Relaxed structures from a DFT study of an adlayer of atomic H on Ru(0001)

They can include metastable forms and reference structures, such as a clean host or a free molecule. Learned potentials proposed many of the starting structures, and made any amorphous part.

A slab (H18Ru64), relaxed in rev-vdW-DF2 with the first 32 atoms held:
82
Lattice="10.8425 0 0 -5.4212 9.3898 0 0 0 22.5" pbc="T T F"
Ru 0 1.565 6
Ru 2.711 1.565 6
Ru 5.421 1.565 6
Ru 8.132 1.565 6
Ru -1.355 3.912 6
Ru 1.355 3.912 6
Ru 4.066 3.912 6
Ru 6.777 3.912 6
Ru -2.711 6.26 6
Ru 0 6.26 6
Ru 2.711 6.26 6
Ru 5.421 6.26 6
Ru -4.066 8.607 6
Ru -1.355 8.607 6
Ru 1.355 8.607 6
Ru 4.066 8.607 6
Ru 1.355 0.783 8.138
Ru 4.066 0.783 8.138
Ru 6.777 0.783 8.138
Ru 9.487 0.783 8.138
Ru 0 3.13 8.138
Ru 2.711 3.13 8.138
Ru 5.421 3.13 8.138
Ru 8.132 3.13 8.138
Ru -1.355 5.477 8.138
Ru 1.355 5.477 8.138
Ru 4.066 5.477 8.138
Ru 6.777 5.477 8.138
Ru -2.711 7.825 8.138
Ru 0 7.825 8.138
Ru 2.711 7.825 8.138
Ru 5.421 7.825 8.138
Ru 0.007 1.564 10.25
Ru 4.052 3.9 10.239
Ru 6.807 3.893 10.238
Ru 5.423 6.289 10.236
Ru 2.713 1.567 10.262
Ru 5.424 1.563 10.26
Ru 8.135 1.571 10.261
Ru -1.358 3.909 10.26
Ru 1.362 3.906 10.257
Ru -2.7 6.261 10.252
Ru -0.001 6.254 10.26
Ru 2.715 6.259 10.258
Ru -4.066 8.596 10.26
Ru -1.357 8.604 10.261
Ru 1.359 8.605 10.255
Ru 4.075 8.599 10.26
H 5.497 4.739 11.381
Ru 1.362 0.781 12.367
Ru 4.072 0.776 12.374
Ru 6.777 0.776 12.368
Ru 9.493 0.777 12.361
Ru 0.009 3.124 12.366
Ru 2.707 3.12 12.38
Ru 5.414 3.08 12.411
Ru 8.159 3.103 12.377
Ru -1.332 5.475 12.366
Ru 1.36 5.475 12.366
Ru 4.027 5.482 12.41
Ru -2.692 7.837 12.37
Ru 0.003 7.824 12.367
Ru 2.714 7.821 12.37
Ru 5.418 7.854 12.38
Ru 6.801 5.481 12.579
H 0 0.001 13.425
H -1.341 2.338 13.423
H 1.36 2.341 13.422
H 4.076 2.337 13.444
H 6.778 2.34 13.435
H -2.682 4.674 13.432
H 0.009 4.687 13.415
H 2.71 4.701 13.44
H -1.347 7.038 13.42
H 1.36 7.044 13.411
H 4.064 7.037 13.433
H -4.069 7.07 13.428
H -2.703 9.384 13.42
H 0.013 9.376 13.419
H 2.715 9.382 13.41
H 5.42 4.695 13.478
H 6.824 5.495 14.185

A slab (H18Ru64), relaxed in rev-vdW-DF2 with the first 32 atoms held:
82
Lattice="10.8425 0 0 -5.4212 9.3898 0 0 0 22.5" pbc="T T F"
Ru 0 1.565 6
Ru 2.711 1.565 6
Ru 5.421 1.565 6
Ru 8.132 1.565 6
Ru -1.355 3.912 6
Ru 1.355 3.912 6
Ru 4.066 3.912 6
Ru 6.777 3.912 6
Ru -2.711 6.26 6
Ru 0 6.26 6
Ru 2.711 6.26 6
Ru 5.421 6.26 6
Ru -4.066 8.607 6
Ru -1.355 8.607 6
Ru 1.355 8.607 6
Ru 4.066 8.607 6
Ru 1.355 0.783 8.138
Ru 4.066 0.783 8.138
Ru 6.777 0.783 8.138
Ru 9.487 0.783 8.138
Ru 0 3.13 8.138
Ru 2.711 3.13 8.138
Ru 5.421 3.13 8.138
Ru 8.132 3.13 8.138
Ru -1.355 5.477 8.138
Ru 1.355 5.477 8.138
Ru 4.066 5.477 8.138
Ru 6.777 5.477 8.138
Ru -2.711 7.825 8.138
Ru 0 7.825 8.138
Ru 2.711 7.825 8.138
Ru 5.421 7.825 8.138
Ru 0.003 1.563 10.232
Ru 8.135 1.563 10.233
Ru 4.07 8.606 10.232
Ru 2.717 1.559 10.258
Ru 5.423 1.56 10.259
Ru -1.353 3.912 10.254
Ru 1.359 3.912 10.258
Ru 4.069 3.911 10.26
Ru 6.782 3.914 10.259
Ru -2.702 6.26 10.257
Ru -0.001 6.26 10.259
Ru 2.713 6.257 10.258
Ru 5.429 6.257 10.258
Ru -4.06 8.604 10.253
Ru -1.351 8.6 10.256
Ru 1.357 8.606 10.254
Ru 1.349 0.796 12.359
Ru 4.076 0.8 12.371
Ru 6.794 0.794 12.363
Ru 9.492 0.78 12.354
Ru 0.013 3.11 12.358
Ru 2.721 3.126 12.37
Ru 5.425 3.128 12.37
Ru 8.13 3.11 12.363
Ru -1.345 5.455 12.444
Ru 1.382 5.462 12.367
Ru 4.074 5.47 12.37
Ru 6.767 5.46 12.371
Ru -2.725 7.834 12.441
Ru 0.025 7.827 12.444
Ru 2.735 7.824 12.358
Ru 5.407 7.824 12.359
H 2.575 0.021 13.432
H 5.574 0.017 13.441
H 8.154 0.003 13.403
H 10.834 0.005 13.401
H 1.359 2.338 13.421
H 6.789 2.34 13.424
H 9.495 2.326 13.403
H 4.074 2.353 13.426
H -0.023 4.563 13.432
H 8.194 4.554 13.441
H 2.73 4.684 13.424
H 5.421 4.685 13.425
H 4.075 7.044 13.42
H 1.459 7.128 13.432
H 6.689 7.149 13.433
H -2.394 6.437 13.479
H -0.352 6.463 13.516
H -1.351 8.243 13.48

A slab (H22Ru64), relaxed in rev-vdW-DF2 with the first 32 atoms held:
86
Lattice="10.8425 0 0 -5.4212 9.3898 0 0 0 22.5" pbc="T T F"
Ru 0 1.565 6
Ru 2.711 1.565 6
Ru 5.421 1.565 6
Ru 8.132 1.565 6
Ru -1.355 3.912 6
Ru 1.355 3.912 6
Ru 4.066 3.912 6
Ru 6.777 3.912 6
Ru -2.711 6.26 6
Ru 0 6.26 6
Ru 2.711 6.26 6
Ru 5.421 6.26 6
Ru -4.066 8.607 6
Ru -1.355 8.607 6
Ru 1.355 8.607 6
Ru 4.066 8.607 6
Ru 1.355 0.783 8.138
Ru 4.066 0.783 8.138
Ru 6.777 0.783 8.138
Ru 9.487 0.783 8.138
Ru 0 3.13 8.138
Ru 2.711 3.13 8.138
Ru 5.421 3.13 8.138
Ru 8.132 3.13 8.138
Ru -1.355 5.477 8.138
Ru 1.355 5.477 8.138
Ru 4.066 5.477 8.138
Ru 6.777 5.477 8.138
Ru -2.711 7.825 8.138
Ru 0 7.825 8.138
Ru 2.711 7.825 8.138
Ru 5.421 7.825 8.138
Ru 0.01 1.557 10.248
Ru 2.711 1.559 10.247
Ru 5.424 1.562 10.241
Ru -1.357 3.91 10.245
Ru 1.357 3.914 10.249
Ru 4.073 3.911 10.246
Ru 6.78 3.91 10.246
Ru 2.717 6.261 10.245
Ru 5.425 6.257 10.25
Ru 1.357 8.608 10.244
Ru 4.065 8.603 10.242
Ru 8.129 1.565 10.257
Ru -2.708 6.259 10.258
Ru 0.002 6.26 10.254
Ru -4.06 8.604 10.253
Ru -1.35 8.605 10.261
Ru 1.334 0.824 12.345
Ru 6.805 0.801 12.346
Ru 9.481 0.802 12.344
Ru 0.012 3.107 12.348
Ru 5.42 3.129 12.347
Ru 8.135 3.086 12.346
Ru 1.397 5.454 12.342
Ru 2.716 7.821 12.345
Ru 2.706 3.145 12.353
Ru -1.339 5.448 12.446
Ru 6.763 5.443 12.448
Ru 4.032 5.457 12.354
Ru -2.715 7.834 12.415
Ru 4.075 0.813 12.471
Ru 0.038 7.825 12.45
Ru 5.402 7.834 12.459
H 2.698 0.013 13.364
H 5.433 0.008 13.384
H 10.828 0.01 13.386
H 1.363 2.349 13.422
H 6.771 2.344 13.419
H -1.354 2.352 13.416
H 4.068 2.377 13.399
H 0.024 4.681 13.376
H 2.71 4.689 13.43
H 5.389 4.685 13.39
H 8.131 4.675 13.373
H -1.355 7.046 13.371
H 1.38 7.031 13.386
H 4.039 7.038 13.393
H 6.768 7.034 13.379
H 2.707 9.378 13.406
H -2.724 7.818 14.024
H 4.065 0.783 14.081
H -1.352 5.483 14.056
H 6.79 5.479 14.058
H -0.003 7.81 14.06
H 5.462 7.807 14.068

A slab (H22Ru64), relaxed in rev-vdW-DF2 with the first 32 atoms held:
86
Lattice="10.8425 0 0 -5.4212 9.3898 0 0 0 22.5" pbc="T T F"
Ru 0 1.565 6
Ru 2.711 1.565 6
Ru 5.421 1.565 6
Ru 8.132 1.565 6
Ru -1.355 3.912 6
Ru 1.355 3.912 6
Ru 4.066 3.912 6
Ru 6.777 3.912 6
Ru -2.711 6.26 6
Ru 0 6.26 6
Ru 2.711 6.26 6
Ru 5.421 6.26 6
Ru -4.066 8.607 6
Ru -1.355 8.607 6
Ru 1.355 8.607 6
Ru 4.066 8.607 6
Ru 1.355 0.783 8.138
Ru 4.066 0.783 8.138
Ru 6.777 0.783 8.138
Ru 9.487 0.783 8.138
Ru 0 3.13 8.138
Ru 2.711 3.13 8.138
Ru 5.421 3.13 8.138
Ru 8.132 3.13 8.138
Ru -1.355 5.477 8.138
Ru 1.355 5.477 8.138
Ru 4.066 5.477 8.138
Ru 6.777 5.477 8.138
Ru -2.711 7.825 8.138
Ru 0 7.825 8.138
Ru 2.711 7.825 8.138
Ru 5.421 7.825 8.138
Ru 2.714 1.561 10.243
Ru 5.429 1.559 10.246
Ru -1.358 3.909 10.245
Ru 4.074 3.911 10.246
Ru 6.783 3.913 10.244
Ru 2.713 6.257 10.245
Ru 5.423 6.262 10.246
Ru -4.064 8.601 10.246
Ru 4.077 8.602 10.243
Ru 0.009 1.563 10.251
Ru 8.127 1.562 10.259
Ru 1.356 3.92 10.252
Ru -2.706 6.257 10.26
Ru 0.005 6.26 10.253
Ru -1.352 8.607 10.261
Ru 1.356 8.608 10.251
Ru 1.327 0.801 12.345
Ru 6.8 0.827 12.347
Ru 9.499 0.797 12.348
Ru 0.011 3.108 12.35
Ru 2.707 3.145 12.349
Ru 5.42 3.129 12.345
Ru 8.138 3.096 12.349
Ru 1.387 5.431 12.343
Ru 4.057 5.458 12.347
Ru 5.416 7.844 12.342
Ru -1.337 5.449 12.449
Ru -2.737 7.838 12.432
Ru 0.018 7.822 12.43
Ru 4.075 0.814 12.47
Ru 6.754 5.455 12.469
Ru 2.735 7.821 12.475
H 2.708 0.016 13.369
H 5.428 0.004 13.374
H 8.129 0.009 13.387
H 1.362 2.343 13.41
H -1.348 2.352 13.417
H 4.06 2.376 13.396
H 6.771 2.352 13.425
H 0.024 4.684 13.387
H 2.71 4.7 13.426
H 5.392 4.679 13.398
H 8.132 4.684 13.381
H 1.357 7.032 13.371
H 4.092 7.039 13.397
H 6.756 7.031 13.381
H -1.372 7.052 13.37
H 5.418 9.383 13.418
H -2.738 7.841 14.042
H 0.004 7.788 14.039
H 4.069 0.787 14.08
H -1.341 5.492 14.059
H 6.767 5.473 14.08
H 2.699 7.792 14.085

A slab (H22Ru64), relaxed in rev-vdW-DF2 with the first 32 atoms held:
86
Lattice="10.8425 0 0 -5.4212 9.3898 0 0 0 22.5" pbc="T T F"
Ru 0 1.565 6
Ru 2.711 1.565 6
Ru 5.421 1.565 6
Ru 8.132 1.565 6
Ru -1.355 3.912 6
Ru 1.355 3.912 6
Ru 4.066 3.912 6
Ru 6.777 3.912 6
Ru -2.711 6.26 6
Ru 0 6.26 6
Ru 2.711 6.26 6
Ru 5.421 6.26 6
Ru -4.066 8.607 6
Ru -1.355 8.607 6
Ru 1.355 8.607 6
Ru 4.066 8.607 6
Ru 1.355 0.783 8.138
Ru 4.066 0.783 8.138
Ru 6.777 0.783 8.138
Ru 9.487 0.783 8.138
Ru 0 3.13 8.138
Ru 2.711 3.13 8.138
Ru 5.421 3.13 8.138
Ru 8.132 3.13 8.138
Ru -1.355 5.477 8.138
Ru 1.355 5.477 8.138
Ru 4.066 5.477 8.138
Ru 6.777 5.477 8.138
Ru -2.711 7.825 8.138
Ru 0 7.825 8.138
Ru 2.711 7.825 8.138
Ru 5.421 7.825 8.138
Ru 2.713 1.561 10.247
Ru 8.135 1.564 10.248
Ru 1.359 3.916 10.25
Ru 4.079 3.911 10.245
Ru 6.777 3.905 10.244
Ru -0.001 6.259 10.249
Ru 2.715 6.257 10.246
Ru 5.425 6.263 10.242
Ru -4.063 8.601 10.241
Ru 4.073 8.603 10.247
Ru 0.004 1.558 10.257
Ru 5.425 1.564 10.253
Ru -1.359 3.921 10.253
Ru -2.705 6.257 10.252
Ru -1.348 8.608 10.262
Ru 1.358 8.606 10.257
Ru 1.331 0.797 12.345
Ru 9.524 0.8 12.347
Ru 2.703 3.146 12.348
Ru 8.159 3.136 12.346
Ru 5.406 3.158 12.344
Ru -1.328 5.427 12.35
Ru 1.359 5.435 12.348
Ru 4.066 5.45 12.346
Ru 5.419 7.841 12.339
Ru 6.797 0.808 12.448
Ru -0.001 3.128 12.352
Ru -2.734 7.826 12.442
Ru 0.004 7.792 12.433
Ru 4.06 0.812 12.454
Ru 6.771 5.458 12.485
Ru 2.742 7.811 12.455
H 2.713 0.012 13.373
H 8.137 0.002 13.372
H 1.362 2.345 13.404
H 9.484 2.337 13.417
H 4.063 2.374 13.39
H 6.767 2.376 13.377
H -2.694 4.686 13.405
H 0.015 4.698 13.429
H 2.705 4.704 13.414
H 5.404 4.678 13.418
H -1.375 7.041 13.361
H 1.366 7.04 13.37
H 4.093 7.023 13.386
H 6.753 7.038 13.39
H 0 9.383 13.375
H 5.419 9.381 13.422
H 0.002 7.786 14.042
H 4.079 0.777 14.063
H 6.779 0.78 14.057
H 6.767 5.497 14.096
H -2.75 7.832 14.053
H 2.728 7.814 14.066

A slab (H22Ru64), relaxed in rev-vdW-DF2 with the first 32 atoms held:
86
Lattice="10.8425 0 0 -5.4212 9.3898 0 0 0 22.5" pbc="T T F"
Ru 0 1.565 6
Ru 2.711 1.565 6
Ru 5.421 1.565 6
Ru 8.132 1.565 6
Ru -1.355 3.912 6
Ru 1.355 3.912 6
Ru 4.066 3.912 6
Ru 6.777 3.912 6
Ru -2.711 6.26 6
Ru 0 6.26 6
Ru 2.711 6.26 6
Ru 5.421 6.26 6
Ru -4.066 8.607 6
Ru -1.355 8.607 6
Ru 1.355 8.607 6
Ru 4.066 8.607 6
Ru 1.355 0.783 8.138
Ru 4.066 0.783 8.138
Ru 6.777 0.783 8.138
Ru 9.487 0.783 8.138
Ru 0 3.13 8.138
Ru 2.711 3.13 8.138
Ru 5.421 3.13 8.138
Ru 8.132 3.13 8.138
Ru -1.355 5.477 8.138
Ru 1.355 5.477 8.138
Ru 4.066 5.477 8.138
Ru 6.777 5.477 8.138
Ru -2.711 7.825 8.138
Ru 0 7.825 8.138
Ru 2.711 7.825 8.138
Ru 5.421 7.825 8.138
Ru 0.005 1.562 10.225
Ru 8.127 1.565 10.249
Ru -1.358 3.916 10.249
Ru 1.358 3.911 10.234
Ru -0.004 6.26 10.249
Ru 2.715 6.257 10.224
Ru 1.353 8.611 10.249
Ru 4.068 8.606 10.234
Ru 2.713 1.563 10.254
Ru 5.424 1.563 10.258
Ru 4.069 3.911 10.254
Ru 6.78 3.91 10.26
Ru -2.708 6.258 10.258
Ru 5.424 6.258 10.254
Ru -4.063 8.606 10.254
Ru -1.352 8.605 10.26
Ru 1.337 0.793 12.348
Ru 9.509 0.788 12.332
Ru 0.006 3.109 12.332
Ru 1.377 5.483 12.332
Ru 4.047 5.488 12.348
Ru 2.717 7.803 12.332
Ru 4.045 0.79 12.38
Ru 5.404 3.144 12.38
Ru 6.756 5.485 12.38
Ru -2.728 7.839 12.38
Ru 6.79 0.775 12.455
Ru 2.695 3.139 12.484
Ru 8.146 3.122 12.456
Ru -1.342 5.47 12.455
Ru 0.014 7.817 12.456
Ru 5.406 7.834 12.484
H -0.001 0.038 13.406
H 5.494 1.524 13.39
H -1.299 2.315 13.401
H 1.322 2.329 13.405
H 6.875 3.856 13.398
H 0.064 4.658 13.382
H 2.709 4.733 13.406
H -2.639 6.218 13.39
H 1.411 7.01 13.401
H 4.032 7.024 13.406
H -1.256 8.551 13.398
H 2.774 9.353 13.381
H 2.554 0.091 13.451
H 3.945 2.419 13.458
H 5.264 4.785 13.451
H 6.654 7.112 13.459
H 7.467 1.929 13.617
H -2.003 4.306 13.617
H -0.665 6.625 13.617
H 0.708 9.001 13.617
H 2.652 3.163 14.097
H 5.363 7.858 14.097

A slab (H24Ru64), relaxed in rev-vdW-DF2 with the first 32 atoms held:
88
Lattice="10.8425 0 0 -5.4212 9.3898 0 0 0 22.5" pbc="T T F"
Ru 0 1.565 6
Ru 2.711 1.565 6
Ru 5.421 1.565 6
Ru 8.132 1.565 6
Ru -1.355 3.912 6
Ru 1.355 3.912 6
Ru 4.066 3.912 6
Ru 6.777 3.912 6
Ru -2.711 6.26 6
Ru 0 6.26 6
Ru 2.711 6.26 6
Ru 5.421 6.26 6
Ru -4.066 8.607 6
Ru -1.355 8.607 6
Ru 1.355 8.607 6
Ru 4.066 8.607 6
Ru 1.355 0.783 8.138
Ru 4.066 0.783 8.138
Ru 6.777 0.783 8.138
Ru 9.487 0.783 8.138
Ru 0 3.13 8.138
Ru 2.711 3.13 8.138
Ru 5.421 3.13 8.138
Ru 8.132 3.13 8.138
Ru -1.355 5.477 8.138
Ru 1.355 5.477 8.138
Ru 4.066 5.477 8.138
Ru 6.777 5.477 8.138
Ru -2.711 7.825 8.138
Ru 0 7.825 8.138
Ru 2.711 7.825 8.138
Ru 5.421 7.825 8.138
Ru 0.007 1.561 10.242
Ru 8.14 1.56 10.243
Ru -1.347 3.908 10.243
Ru 1.363 3.908 10.242
Ru 0.008 6.255 10.243
Ru 2.718 6.256 10.242
Ru 1.363 8.603 10.243
Ru 4.073 8.603 10.242
Ru 2.722 1.559 10.255
Ru 5.423 1.564 10.253
Ru 4.077 3.906 10.255
Ru 6.779 3.911 10.253
Ru -2.709 6.259 10.253
Ru 5.432 6.253 10.255
Ru -4.055 8.601 10.255
Ru -1.353 8.606 10.253
Ru 6.822 0.756 12.337
Ru 9.46 0.799 12.344
Ru -0.027 3.146 12.344
Ru 8.177 3.104 12.337
Ru -1.31 5.451 12.337
Ru 1.328 5.493 12.344
Ru 0.045 7.799 12.337
Ru 2.683 7.841 12.344
Ru 1.342 0.791 12.425
Ru 4.094 0.766 12.439
Ru 2.697 3.138 12.425
Ru 5.449 3.114 12.439
Ru 4.052 5.486 12.426
Ru 6.805 5.461 12.439
Ru -2.682 7.809 12.439
Ru 5.408 7.833 12.425
H 2.711 0.001 13.382
H 10.824 0.012 13.361
H -1.348 2.344 13.427
H 4.066 2.348 13.382
H 6.804 2.332 13.371
H 1.337 2.359 13.361
H -2.684 4.679 13.371
H 0.007 4.691 13.427
H 2.692 4.706 13.361
H 5.421 4.694 13.382
H -1.328 7.027 13.371
H 1.362 7.038 13.427
H 6.775 7.042 13.381
H 4.047 7.053 13.361
H 0.027 9.374 13.371
H 2.718 9.386 13.427
H 1.341 0.791 14.037
H 4.056 0.788 14.049
H 2.696 3.138 14.036
H 5.412 3.135 14.049
H 4.051 5.486 14.037
H 6.768 5.483 14.049
H -2.719 7.831 14.049
H 5.407 7.834 14.036

A slab (H24Ru64), relaxed in rev-vdW-DF2 with the first 32 atoms held:
88
Lattice="10.8425 0 0 -5.4212 9.3898 0 0 0 22.5" pbc="T T F"
Ru 0 1.565 6
Ru 2.711 1.565 6
Ru 5.421 1.565 6
Ru 8.132 1.565 6
Ru -1.355 3.912 6
Ru 1.355 3.912 6
Ru 4.066 3.912 6
Ru 6.777 3.912 6
Ru -2.711 6.26 6
Ru 0 6.26 6
Ru 2.711 6.26 6
Ru 5.421 6.26 6
Ru -4.066 8.607 6
Ru -1.355 8.607 6
Ru 1.355 8.607 6
Ru 4.066 8.607 6
Ru 1.355 0.783 8.138
Ru 4.066 0.783 8.138
Ru 6.777 0.783 8.138
Ru 9.487 0.783 8.138
Ru 0 3.13 8.138
Ru 2.711 3.13 8.138
Ru 5.421 3.13 8.138
Ru 8.132 3.13 8.138
Ru -1.355 5.477 8.138
Ru 1.355 5.477 8.138
Ru 4.066 5.477 8.138
Ru 6.777 5.477 8.138
Ru -2.711 7.825 8.138
Ru 0 7.825 8.138
Ru 2.711 7.825 8.138
Ru 5.421 7.825 8.138
Ru 0.008 1.56 10.226
Ru 8.133 1.564 10.246
Ru -1.354 3.912 10.247
Ru 1.364 3.908 10.226
Ru 0.001 6.259 10.246
Ru 2.719 6.255 10.226
Ru 1.357 8.607 10.246
Ru 4.074 8.603 10.226
Ru 2.717 1.561 10.261
Ru 5.426 1.562 10.254
Ru 4.073 3.909 10.261
Ru 6.782 3.909 10.253
Ru -2.706 6.257 10.253
Ru 5.428 6.256 10.261
Ru -4.059 8.604 10.261
Ru -1.35 8.604 10.253
Ru 9.488 0.782 12.322
Ru 0.002 3.129 12.322
Ru 1.357 5.477 12.322
Ru 2.712 7.824 12.322
Ru 4.075 0.777 12.376
Ru 6.79 0.775 12.45
Ru 5.431 3.124 12.374
Ru 6.786 5.472 12.376
Ru -2.7 7.819 12.374
Ru 1.334 0.795 12.457
Ru 2.689 3.143 12.457
Ru 8.145 3.122 12.45
Ru -1.342 5.47 12.45
Ru 4.044 5.49 12.457
Ru 0.013 7.817 12.451
Ru 5.4 7.838 12.457
H 10.824 0.011 13.395
H 2.603 0.062 13.418
H 5.502 1.512 13.41
H -1.285 2.306 13.393
H 1.338 2.358 13.396
H 3.958 2.407 13.418
H 6.861 3.865 13.411
H 0.071 4.655 13.394
H 2.693 4.706 13.395
H 5.315 4.757 13.418
H -2.628 6.208 13.411
H 1.426 7.001 13.393
H 4.049 7.053 13.396
H 6.669 7.103 13.418
H -1.269 8.561 13.412
H 2.782 9.35 13.393
H 7.488 1.937 13.613
H -1.995 4.281 13.611
H -0.644 6.633 13.613
H 0.718 8.975 13.612
H 1.28 0.826 14.068
H 2.634 3.175 14.068
H 3.99 5.522 14.068
H 5.347 7.869 14.067

A slab (H24Ru64), relaxed in rev-vdW-DF2 with the first 32 atoms held:
88
Lattice="10.8425 0 0 -5.4212 9.3898 0 0 0 22.5" pbc="T T F"
Ru 0 1.565 6
Ru 2.711 1.565 6
Ru 5.421 1.565 6
Ru 8.132 1.565 6
Ru -1.355 3.912 6
Ru 1.355 3.912 6
Ru 4.066 3.912 6
Ru 6.777 3.912 6
Ru -2.711 6.26 6
Ru 0 6.26 6
Ru 2.711 6.26 6
Ru 5.421 6.26 6
Ru -4.066 8.607 6
Ru -1.355 8.607 6
Ru 1.355 8.607 6
Ru 4.066 8.607 6
Ru 1.355 0.783 8.138
Ru 4.066 0.783 8.138
Ru 6.777 0.783 8.138
Ru 9.487 0.783 8.138
Ru 0 3.13 8.138
Ru 2.711 3.13 8.138
Ru 5.421 3.13 8.138
Ru 8.132 3.13 8.138
Ru -1.355 5.477 8.138
Ru 1.355 5.477 8.138
Ru 4.066 5.477 8.138
Ru 6.777 5.477 8.138
Ru -2.711 7.825 8.138
Ru 0 7.825 8.138
Ru 2.711 7.825 8.138
Ru 5.421 7.825 8.138
Ru 5.383 1.544 10.233
Ru 0.002 1.558 10.245
Ru 8.164 1.551 10.232
Ru 1.362 3.908 10.244
Ru 6.776 3.944 10.243
Ru 0.004 6.253 10.248
Ru 2.717 6.255 10.247
Ru 1.365 8.598 10.248
Ru 4.073 8.609 10.248
Ru 2.725 1.556 10.255
Ru -1.348 3.911 10.252
Ru 4.07 3.911 10.261
Ru -2.709 6.259 10.255
Ru 5.431 6.253 10.265
Ru -4.058 8.601 10.256
Ru -1.356 8.619 10.252
H 6.715 2.392 11.339
Ru -0.028 3.149 12.345
Ru -1.315 5.45 12.345
Ru 0.029 7.819 12.343
Ru 2.676 7.84 12.345
Ru 6.793 0.735 12.38
Ru 1.353 0.792 12.441
Ru 4.096 0.758 12.361
Ru 9.471 0.792 12.36
Ru 2.701 3.125 12.448
Ru 8.198 3.12 12.382
Ru 1.33 5.492 12.35
Ru 4.048 5.487 12.432
Ru 6.804 5.473 12.446
Ru 5.405 7.837 12.428
Ru 5.422 3.102 12.536
Ru -2.673 7.828 12.456
H 2.711 0.012 13.391
H 10.835 0.009 13.378
H -1.346 2.347 13.446
H 4.049 2.322 13.421
H 1.329 2.361 13.37
H -2.68 4.679 13.401
H 0.013 4.698 13.428
H 2.697 4.699 13.371
H 5.422 4.708 13.403
H -1.331 7.025 13.378
H 1.357 7.035 13.422
H -4.064 7.053 13.383
H 4.047 7.055 13.361
H 0.01 9.378 13.435
H 2.709 9.383 13.436
H 6.783 2.349 13.458
H 4.041 5.502 14.042
H 5.399 7.83 14.039
H 1.345 0.811 14.052
H 2.668 3.135 14.058
H 5.394 3.169 14.14
H 6.77 5.5 14.054
H -2.708 7.815 14.066

A slab (H24Ru64), relaxed in rev-vdW-DF2 with the first 32 atoms held:
88
Lattice="10.8425 0 0 -5.4212 9.3898 0 0 0 22.5" pbc="T T F"
Ru 0 1.565 6
Ru 2.711 1.565 6
Ru 5.421 1.565 6
Ru 8.132 1.565 6
Ru -1.355 3.912 6
Ru 1.355 3.912 6
Ru 4.066 3.912 6
Ru 6.777 3.912 6
Ru -2.711 6.26 6
Ru 0 6.26 6
Ru 2.711 6.26 6
Ru 5.421 6.26 6
Ru -4.066 8.607 6
Ru -1.355 8.607 6
Ru 1.355 8.607 6
Ru 4.066 8.607 6
Ru 1.355 0.783 8.138
Ru 4.066 0.783 8.138
Ru 6.777 0.783 8.138
Ru 9.487 0.783 8.138
Ru 0 3.13 8.138
Ru 2.711 3.13 8.138
Ru 5.421 3.13 8.138
Ru 8.132 3.13 8.138
Ru -1.355 5.477 8.138
Ru 1.355 5.477 8.138
Ru 4.066 5.477 8.138
Ru 6.777 5.477 8.138
Ru -2.711 7.825 8.138
Ru 0 7.825 8.138
Ru 2.711 7.825 8.138
Ru 5.421 7.825 8.138
Ru 0.002 1.557 10.25
Ru 2.714 1.563 10.247
Ru 5.426 1.561 10.25
Ru -1.356 3.907 10.247
Ru 1.361 3.909 10.243
Ru 4.066 3.904 10.247
Ru 6.783 3.92 10.242
Ru 5.43 6.25 10.242
Ru -2.713 6.256 10.249
Ru 0.002 6.251 10.245
Ru 1.356 8.611 10.244
Ru 4.072 8.609 10.24
Ru 8.132 1.563 10.254
Ru 2.71 6.257 10.252
Ru -4.065 8.604 10.259
Ru -1.353 8.6 10.256
Ru 6.83 0.783 12.345
Ru 9.444 0.772 12.343
Ru 8.108 3.098 12.341
Ru 2.712 3.17 12.333
Ru 6.76 5.45 12.339
Ru 1.4 5.468 12.341
Ru 4.058 5.47 12.344
Ru 2.714 7.817 12.338
Ru 1.357 0.789 12.43
Ru 4.074 0.79 12.426
Ru 0.006 3.129 12.449
Ru -1.358 5.464 12.441
Ru -2.717 7.799 12.413
Ru 0.035 7.818 12.444
Ru 5.431 3.142 12.484
Ru 5.394 7.806 12.468
H 5.439 0.011 13.357
H 10.828 0.015 13.365
H 1.348 2.34 13.381
H 4.047 2.346 13.376
H 6.779 2.333 13.418
H 9.477 2.339 13.377
H -0.01 4.696 13.378
H 2.712 4.685 13.431
H 5.427 4.723 13.416
H 8.117 4.682 13.381
H -1.354 7.048 13.383
H 1.373 7.018 13.389
H 4.037 7.028 13.394
H 6.755 7.029 13.377
H -2.717 9.367 13.372
H 2.715 9.372 13.432
H 1.394 0.79 14.04
H 4.043 0.782 14.036
H -2.694 7.802 14.024
H 5.385 3.123 14.095
H 0.044 3.154 14.062
H -1.325 5.518 14.051
H -0.011 7.819 14.054
H 5.416 7.823 14.078
